Relaxed structures: amorphous Zn41Ge30W18In11 oxide

A learned potential made each cell by melting and quenching, and DFT then relaxed it at 0 K.

A cell of the glass, with its volume free (Ge11In4O61W6Zn15), relaxed in r2SCAN+rVV10:
97
Lattice="11.0348 0 0 0 11.0348 0 0 0 11.0348" pbc="T T T"
O 4.952 5.35 0.061
W 7.832 9.482 0.088
O 6.478 8.333 0.222
O 2.485 1.185 0.354
Ge 10.641 2.412 0.551
O 1.192 9.432 0.661
Ge 6.274 4.386 0.812
O 9.226 3.325 1.124
Ge 9.203 5.091 1.133
O 4.934 10.989 1.208
O 7.528 5.52 1.285
O 3.25 8.081 1.317
In 3.363 6.025 1.441
O 8.518 9.894 1.662
O 3.02 4.046 1.941
O 0.385 1.835 1.985
Zn 2.242 2.265 1.979
O 5.795 3.153 1.963
W 1.654 8.834 2.283
O 10.001 5.915 2.432
O 5.026 5.513 2.751
Zn 5.209 0.726 2.949
O 1.738 6.865 2.92
Ge 4.433 3.722 3.013
O 0.007 8.724 2.992
O 7.058 1.083 3.074
O 3.775 1.979 3.247
O 2.421 10.14 3.212
Zn 9.441 9.846 3.312
Ge 0.358 5.908 3.499
O 9.621 0.749 3.769
Zn 10.934 2.439 3.783
O 0.858 4.287 3.773
O 6.956 9.507 3.903
W 8.133 1.608 4.369
O 9.094 3.245 4.369
O 4.764 7.991 4.533
Zn 2.749 0.432 4.685
In 5.458 5.992 4.728
O 1.425 1.855 4.799
O 4.218 4.19 4.78
O 4.762 10.917 4.83
Zn 2.338 3.623 4.938
O 10.498 6.372 4.995
O 6.468 2.676 5.137
Zn 8.763 4.953 5.104
O 7.468 6.311 5.088
O 9.43 9.237 5.131
W 5.734 9.373 5.102
Ge 10.444 7.98 5.762
O 7.955 0.668 5.854
O 1.096 8.411 5.855
O 3.589 2.198 6.482
W 5.354 2.46 6.592
O 1.337 3.927 6.605
O 6.75 9.039 6.624
O 2.031 10.958 6.564
Zn 8.497 10.052 6.673
Zn 1.43 1.744 6.796
O 5.455 6.494 6.819
O 2.714 6.278 7.008
O 3.705 8.844 6.965
O 8.803 4.818 7.094
In 7.64 6.826 7.146
Ge 1.995 9.324 7.065
O 9.589 7.825 7.319
Zn 10.472 4.035 7.374
O 5.952 1.102 7.519
Ge 4.089 7.223 7.564
O 5.689 3.825 7.72
O 10.956 2.207 7.898
Ge 2.113 4.877 7.851
O 9.639 10.681 8.125
O 0.532 5.36 8.597
O 1.275 8.849 8.633
O 8.346 2.319 8.664
Zn 7.706 4.287 8.704
Ge 9.748 1.282 8.762
Zn 10.37 8.945 8.803
O 7.256 6.178 9.034
O 2.967 4.134 9.112
O 4.137 7.321 9.308
Zn 6.752 1.576 9.458
Zn 4.756 3.876 9.549
O 3.603 10.095 9.811
O 4.808 1.772 9.897
Zn 5.899 6.874 10.139
O 9.12 8.685 10.194
O 6.678 3.554 10.328
In 2.518 8.33 10.307
O 7.254 10.934 10.255
Ge 0.553 5.248 10.357
O 10.225 1.132 10.475
O 9.907 5.683 10.674
W 3.983 0.467 10.832
O 0.747 3.601 10.922
O 1.747 6.361 10.961

A cell of the glass, with its volume free (Ge11In4O61W6Zn15), relaxed in r2SCAN+rVV10:
97
Lattice="10.8739 0 0 0 10.8739 0 0 0 10.8739" pbc="T T T"
W 0.107 9.827 0.139
O 4.263 9.987 0.223
O 6.039 1.753 0.295
O 10.475 5.077 0.501
O 3.607 5.166 0.504
Zn 4.337 7.046 0.512
O 8.383 7.378 0.458
Ge 1.926 1.885 0.895
O 6.909 4.537 0.953
In 6.302 10.498 1.046
O 0.263 2.413 1.157
Ge 7.363 6.208 1.302
O 9.686 9.82 1.363
W 7.11 2.703 1.496
O 5.797 6.826 1.734
O 1.439 9.465 1.654
Ge 3.328 9.882 1.697
O 3.274 7.995 1.887
O 2.727 0.748 1.986
O 8.846 3.324 2.027
O 2.711 3.156 2.076
O 10.614 7.467 2.134
O 7.674 0.974 2.179
Ge 3.01 4.87 2.185
O 1.584 5.887 2.196
Zn 10.464 5.473 2.385
Ge 1.525 7.718 2.437
Ge 8.962 8.308 2.365
O 7.344 9.159 2.387
O 4.762 10.346 2.68
O 5.915 2.857 2.836
O 8.338 6.534 2.81
Zn 3.529 1.863 3.418
O 3.891 5.341 3.577
Zn 5.631 6.218 3.623
Zn 9.614 2.841 3.746
In 8.594 0.094 3.918
O 9.485 9.083 3.942
Zn 5.831 9.302 3.894
O 10.127 4.672 4.07
O 1.71 7.867 4.176
O 10.436 1.124 4.277
Zn 6.332 1.809 4.524
O 1.97 2.253 4.583
O 4.978 7.823 4.646
Zn 8.537 5.744 4.677
O 8.116 2.201 4.851
Zn 3.206 6.906 4.942
O 6.784 10.655 4.893
O 4.543 1.529 4.982
Zn 0.219 8.764 5.04
O 6.735 5.737 5.096
O 1.228 10.436 5.394
W 0.929 1.309 5.645
O 10.136 6.892 5.689
O 2.035 5.209 5.947
In 0.094 4.824 5.975
O 10.663 2.742 6.292
In 5.971 7.189 6.451
Ge 4.225 1.994 6.643
Zn 8.735 2.291 6.666
O 4.462 3.741 6.685
O 8.96 4.756 6.68
O 7.75 8.313 6.675
O 4.006 6.566 6.786
Zn 6.738 10.431 6.821
O 2.534 1.699 7.036
Ge 3.329 5.004 7.121
Ge 9.29 7.642 7.054
O 10.391 9.02 7.239
O 8.477 0.396 7.273
O 5.397 9.115 7.448
O 0.418 0.696 7.632
O 5.431 1.142 7.614
Ge 9.916 10.577 7.934
O 7.501 3.1 8.029
O 6.607 5.923 8.146
W 7.996 4.852 8.235
O 9.341 6.567 8.449
O 2.644 4.812 8.738
O 3.236 10.306 8.74
Zn 2.023 0.965 8.8
W 4.739 9.435 9.133
Zn 6.158 2.092 9.194
O 10.783 3.027 9.388
O 5.2 3.745 9.472
O 4.419 7.748 9.642
O 9.807 10.395 9.678
O 6.328 10.142 9.795
O 8.609 4.686 9.913
Ge 3.622 4.014 9.973
O 2.711 2.471 10.272
Zn 9.933 6.675 10.329
O 0.388 8.224 10.329
O 1.286 0.381 10.658
O 8.448 2.289 10.689
W 9.932 3.325 10.857
